Relaxed surfaces of PdPtSe2 (P42/m)

Miller indices refer to the conventional cell with roughly a = 6.7 Å, c = 6.9 Å. A slab's termination, or an adsorbate's site, needn't be the most stable one. Unless it was free, the lattice is the bulk crystal's, which may come from another functional.

A (001) slab (16 Pd, 16 Pt and 32 Se atoms), relaxed in r2SCAN+rVV10:
64
Lattice="6.7443 0 0 0 13.4886 0 0 0 28.12" pbc="T T F"
Se 6.167 11.228 7.482
Se 4.575 7.698 8.606
Pt 1.496 10.841 8.576
Pd 4.724 12.8 8.563
Se 4.749 1.733 8.71
Se 1.628 2.719 8.737
Se 1.939 5.194 8.83
Pt 4.595 10.084 8.785
Se 5.216 4.626 8.901
Se 1.375 8.461 8.923
Se 2.211 13.016 8.937
Pd 6.631 6.545 9.162
Pd 0.106 0.825 9.338
Pd 6.677 3.415 10.483
Pd 6.556 9.679 10.53
Pt 3.185 2.074 10.557
Pt 3.521 5 10.64
Pt 3.171 8.244 10.564
Pt 3.331 11.517 10.578
Se 5.34 11.238 11.998
Se 1.237 2.084 12.095
Pd 6.634 13.419 12.143
Se 5.398 4.638 12.183
Se 1.318 8.746 12.159
Pd 6.722 6.695 12.313
Se 4.586 1.312 12.403
Se 1.954 12.129 12.441
Se 2.029 5.39 12.509
Se 4.65 7.972 12.506
Pt 4.961 3.121 14.048
Pt 1.663 3.525 14.045
Pt 4.961 9.865 14.016
Pt 1.663 10.269 14.02
Pd 3.301 13.446 13.964
Pd 3.3 6.702 14.1
Se 4.65 1.228 15.559
Se 1.953 5.386 15.624
Se 2.029 12.134 15.555
Se 4.585 8.056 15.661
Pd 6.722 13.439 15.751
Se 1.318 2.002 15.906
Pd 6.633 6.674 15.922
Se 5.398 11.382 15.882
Se 1.237 8.828 15.97
Se 5.339 4.493 16.066
Pt 3.521 11.744 17.424
Pt 3.171 1.499 17.5
Pd 6.556 2.935 17.534
Pt 3.331 4.775 17.486
Pt 3.185 8.818 17.508
Pd 6.677 10.16 17.583
Pd 0.107 7.568 18.726
Pd 6.631 13.289 18.904
Se 1.375 1.717 19.141
Se 2.212 6.272 19.129
Se 5.215 11.371 19.164
Se 1.938 11.938 19.234
Pt 4.595 3.34 19.279
Se 1.628 9.463 19.328
Se 4.75 8.476 19.353
Se 4.575 0.954 19.459
Pt 1.497 4.096 19.488
Pd 4.726 6.055 19.502
Se 6.168 4.483 20.582

A (001) slab (16 Pd, 16 Pt and 32 Se atoms), relaxed in r2SCAN+rVV10 with the first 22 atoms held:
64
Lattice="6.7443 0 0 0 13.4886 0 0 0 27.9718" pbc="T T F"
Pd 3.372 0 12.33
Pt 4.976 3.178 12.33
Pt 1.769 3.566 12.33
Pd 3.372 6.744 12.33
Pt 4.976 9.922 12.33
Pt 1.769 10.311 12.33
Se 4.67 1.323 13.912
Se 2.075 5.421 13.912
Se 4.67 8.068 13.912
Se 2.075 12.165 13.912
Pd 0 0 14.06
Pd 0 6.744 14.06
Se 1.323 2.075 14.208
Se 5.421 4.67 14.208
Se 1.323 8.819 14.208
Se 5.421 11.414 14.208
Pt 3.178 1.769 15.79
Pd 0 3.372 15.79
Pt 3.566 4.976 15.79
Pt 3.178 8.513 15.79
Pd 0 10.116 15.79
Pt 3.566 11.72 15.79
Se 1.22 1.742 7.28
Se 5.524 4.998 7.279
Se 1.134 8.397 7.334
Se 5.609 11.833 7.333
Pd 5.892 7.215 8.112
Pd 0.852 13.012 8.112
Pd 0 3.371 8.8
Pd 0 10.116 8.788
Pt 2.971 8.152 8.938
Pt 3.773 12.076 8.939
Pt 2.894 1.272 8.967
Pt 3.85 5.469 8.967
Se 1.2 2.097 10.493
Se 5.547 4.646 10.494
Se 1.248 8.844 10.473
Se 5.498 11.389 10.473
Se 4.644 1.336 10.717
Se 2.101 5.408 10.719
Se 4.655 8.094 10.742
Se 2.09 12.138 10.744
Pd 0.023 6.751 10.756
Pd 6.723 13.482 10.756
Se 5.427 4.696 17.339
Se 5.427 11.44 17.338
Pd 6.703 0.021 17.437
Se 1.309 2.058 17.397
Pd 6.703 6.765 17.438
Se 1.31 8.802 17.397
Se 1.956 5.364 17.568
Se 1.955 12.107 17.568
Se 4.698 1.379 17.705
Se 4.7 8.124 17.705
Pd 2.855 0.247 19.112
Pd 2.856 6.992 19.112
Pt 4.682 3.357 19.17
Pt 2.002 3.551 19.213
Pt 4.682 10.102 19.171
Pt 2.001 10.295 19.213
Se 3.473 5.085 20.495
Se 3.471 11.829 20.496
Se 3.243 2.029 20.732
Se 3.243 8.773 20.732

A (100) slab (16 Pd, 16 Pt and 32 Se atoms), relaxed in r2SCAN+rVV10 with the first 26 atoms held:
64
Lattice="6.7443 0 0 0 13.84 0 0 0 27.7686" pbc="T T F"
Se 1.323 1.878 11.81
Se 1.323 5.042 11.81
Se 1.323 8.798 11.81
Se 1.323 11.962 11.81
Pt 3.178 3.46 12.116
Pt 3.178 10.38 12.116
Se 4.67 1.582 12.561
Se 4.67 5.338 12.561
Se 4.67 8.502 12.561
Se 4.67 12.258 12.561
Pd 3.372 0 13.884
Pd 0 1.73 13.884
Pd 0 5.19 13.884
Pd 3.372 6.92 13.884
Pd 0 8.65 13.884
Pd 0 12.11 13.884
Se 2.075 1.582 15.208
Se 2.075 5.338 15.208
Se 2.075 8.502 15.208
Se 2.075 12.258 15.208
Pt 3.566 3.46 15.653
Pt 3.566 10.38 15.653
Se 5.421 1.878 15.959
Se 5.421 5.042 15.959
Se 5.421 8.798 15.959
Se 5.421 11.962 15.959
Pd 3.99 0 8.02
Pd 3.839 6.92 8.113
Pd 0.085 0 8.324
Se 2.166 1.568 8.386
Se 2.166 12.272 8.386
Se 2.056 5.33 8.456
Se 2.056 8.51 8.456
Pt 3.54 3.519 9.037
Pt 3.54 10.321 9.036
Se 5.418 5.117 9.095
Se 5.418 8.723 9.095
Se 5.387 1.864 9.163
Se 5.387 11.976 9.163
Pt 1.918 0 10.317
Pt 1.725 6.92 10.304
Pd 0.05 3.465 10.428
Pd 0.05 10.375 10.428
Pt 4.934 0 10.743
Pt 5.014 6.92 10.722
Pt 1.793 0.001 17.079
Pd 0.15 3.447 17.123
Pt 1.83 6.921 17.082
Pd 0.15 10.392 17.122
Pt 4.688 6.921 17.432
Pt 4.93 0.001 17.498
Se 1.319 1.846 18.629
Se 1.353 5.013 18.614
Se 1.353 8.828 18.614
Se 1.318 11.995 18.63
Pt 3.249 3.36 18.915
Pt 3.248 10.482 18.913
Pd 6.592 6.92 19.284
Se 4.646 1.504 19.396
Se 4.414 5.471 19.441
Se 4.419 8.374 19.441
Se 4.642 12.339 19.396
Pd 5.908 3.572 19.564
Pd 5.909 10.278 19.564

A (121) slab (16 Pd, 16 Pt and 32 Se atoms), relaxed in r2SCAN+rVV10:
64
Lattice="9.6629 0 0 0.2485 11.7812 0 0 0 24.8814" pbc="T T F"
Se 5.261 8.493 7.208
Se 9.382 2.833 7.388
Se 2.762 10.696 7.825
Pd 1.274 1.046 7.931
Se 7.19 5.475 8.14
Pt 3.641 7.017 8.134
Pd 7.287 1.983 8.267
Pd 7.413 7.946 8.257
Se 7.635 10.43 8.393
Pt 5.155 10.605 8.405
Pt 9.588 5.018 8.473
Se 2.343 4.967 8.626
Pt 1.575 8.905 8.904
Pd 3.631 2.979 9.149
Se 5.197 1.112 9.233
Se 9.475 7.289 9.386
Se 0.355 0.669 10.072
Se 4.726 6.899 10.203
Pd 6.238 5.011 10.352
Se 7.509 2.919 10.459
Pt 8.602 10.775 10.615
Pt 0.204 2.911 11.004
Pd 2.649 5.952 10.958
Pt 4.94 9.15 11.018
Se 2.511 9.471 11.004
Pd 2.453 0.101 11.124
Se 2.615 2.515 11.275
Pt 6.214 1.105 11.474
Se 7.289 9.027 11.637
Pd 8.665 6.986 11.711
Se 0.576 5.117 11.971
Se 4.792 11.286 12.215
Se 5.368 4.555 12.666
Se 9.584 10.724 12.911
Se 2.871 6.814 13.244
Pd 1.495 8.855 13.17
Pt 3.698 2.955 13.407
Se 7.296 1.545 13.607
Pd 7.458 3.959 13.757
Pt 0.044 1.148 13.878
Se 7.649 6.37 13.877
Pt 5.22 6.691 13.863
Pd 7.511 9.889 13.923
Pt 1.558 5.065 14.266
Se 2.402 1.141 14.423
Pd 3.922 10.829 14.529
Se 5.434 8.941 14.678
Se 9.557 3.39 14.809
Se 0.685 8.552 15.495
Se 4.714 2.947 15.648
Pd 6.28 1.08 15.732
Pt 8.585 6.936 15.978
Se 7.817 10.873 16.255
Pt 0.572 10.823 16.409
Pt 5.005 5.235 16.476
Se 2.525 5.411 16.488
Pd 2.625 2.077 16.615
Pd 2.747 7.894 16.625
Pt 6.519 8.824 16.747
Se 2.969 10.365 16.742
Pd 8.637 3.013 16.95
Se 7.398 5.145 17.057
Se 0.529 1.226 17.494
Se 4.899 7.348 17.674

A (110) slab (12 Pd, 12 Pt and 24 Se atoms), relaxed in r2SCAN+rVV10 with the first 22 atoms held:
48
Lattice="6.92 0 0 0 9.5379 0 0 0 28.5868" pbc="T T F"
Se 1.582 0.531 11.891
Se 5.338 0.531 11.891
Pd 0 2.384 11.909
Se 1.582 4.238 11.927
Se 5.338 4.238 11.927
Pd 3.46 7.153 11.909
Pt 0 5.765 13.022
Pt 3.46 3.498 13.297
Se 1.878 7.135 13.762
Se 5.042 7.135 13.762
Pd 1.73 0 14.293
Pd 5.19 0 14.293
Se 1.878 2.403 14.825
Se 5.042 2.403 14.825
Pt 3.46 6.04 15.29
Pt 0 3.773 15.565
Pd 3.46 2.384 16.678
Se 1.582 5.3 16.66
Se 5.338 5.3 16.66
Pd 0 7.153 16.678
Se 1.582 9.007 16.696
Se 5.338 9.007 16.696
Se 1.772 9.17 7.088
Se 5.148 9.17 7.088
Pd 3.46 1.36 7.505
Pt 0 0.8 8.353
Pt 3.46 8.091 8.516
Se 1.799 2.352 9.002
Se 5.121 2.352 9.002
Pd 1.566 4.736 9.583
Pd 5.354 4.736 9.583
Se 1.833 7.11 10.044
Se 5.087 7.11 10.044
Pt 3.46 1.34 10.548
Pt 0 8.543 10.764
Pt 0 1.029 17.698
Pt 3.46 8.266 18.174
Se 1.807 2.449 18.561
Se 5.113 2.449 18.561
Pd 1.533 4.864 19.006
Pd 5.387 4.864 19.006
Se 1.864 7.148 19.688
Se 5.056 7.148 19.688
Pt 3.46 1.251 19.973
Pt 0 8.579 20.267
Pd 0 2.044 20.396
Se 1.622 0.556 21.407
Se 5.298 0.556 21.407

A (120) slab (16 Pd, 16 Pt and 32 Se atoms), relaxed in r2SCAN+rVV10 with the first 28 atoms held:
64
Lattice="6.92 0 0 0 15.0807 0 0 0 25.8013" pbc="T T F"
Se 1.582 14.512 10.865
Se 5.338 14.512 10.865
Pt 3.46 0.965 11.134
Pd 3.46 4.524 11.121
Pt 3.46 8.084 11.108
Pd 1.73 12.065 11.121
Pd 5.19 12.065 11.121
Se 1.582 9.617 11.377
Se 5.338 9.617 11.377
Se 1.878 2.76 11.69
Se 5.042 2.76 11.69
Pt 0 6.019 12.086
Pd 0 0 12.629
Pt 0 9.061 13.172
Se 1.878 12.321 13.568
Se 5.042 12.321 13.568
Se 1.582 5.464 13.881
Se 5.338 5.464 13.881
Pd 1.73 3.016 14.137
Pd 5.19 3.016 14.137
Pd 3.46 10.556 14.137
Pt 3.46 14.116 14.124
Pt 3.46 6.997 14.15
Se 1.582 0.569 14.393
Se 5.338 0.569 14.393
Se 1.878 8.792 14.706
Se 5.042 8.792 14.706
Pt 0 12.052 15.102
Se 1.782 0.211 7.392
Se 5.138 0.211 7.392
Se 1.645 8.247 7.814
Se 5.275 8.247 7.814
Pt 0 12.834 7.848
Pd 3.46 13.529 8.007
Pt 3.46 1.849 8.244
Se 1.633 3.456 8.299
Se 5.287 3.456 8.299
Pd 1.939 5.889 8.323
Pd 4.981 5.889 8.323
Pt 3.46 9.753 8.281
Se 1.93 11.75 8.694
Se 4.99 11.75 8.694
Pt 0 0.08 9.1
Pd 0 8.944 9.537
Pt 0 2.896 10.053
Se 1.895 6.288 10.648
Se 5.025 6.288 10.648
Pd 0 6.087 15.731
Pt 0 0.041 16.204
Se 1.979 3.329 16.553
Se 4.941 3.329 16.553
Se 1.644 11.558 16.9
Se 5.276 11.558 16.9
Pt 3.46 5.285 17.002
Pd 1.861 9.096 17.064
Pd 5.059 9.096 17.064
Pt 3.46 13.179 17.081
Pd 3.46 1.566 17.34
Pt 0 2.454 17.403
Se 1.626 6.755 17.474
Se 5.294 6.755 17.474
Se 1.778 14.781 17.917
Se 5.142 14.781 17.917
Pd 0 12.939 18.045
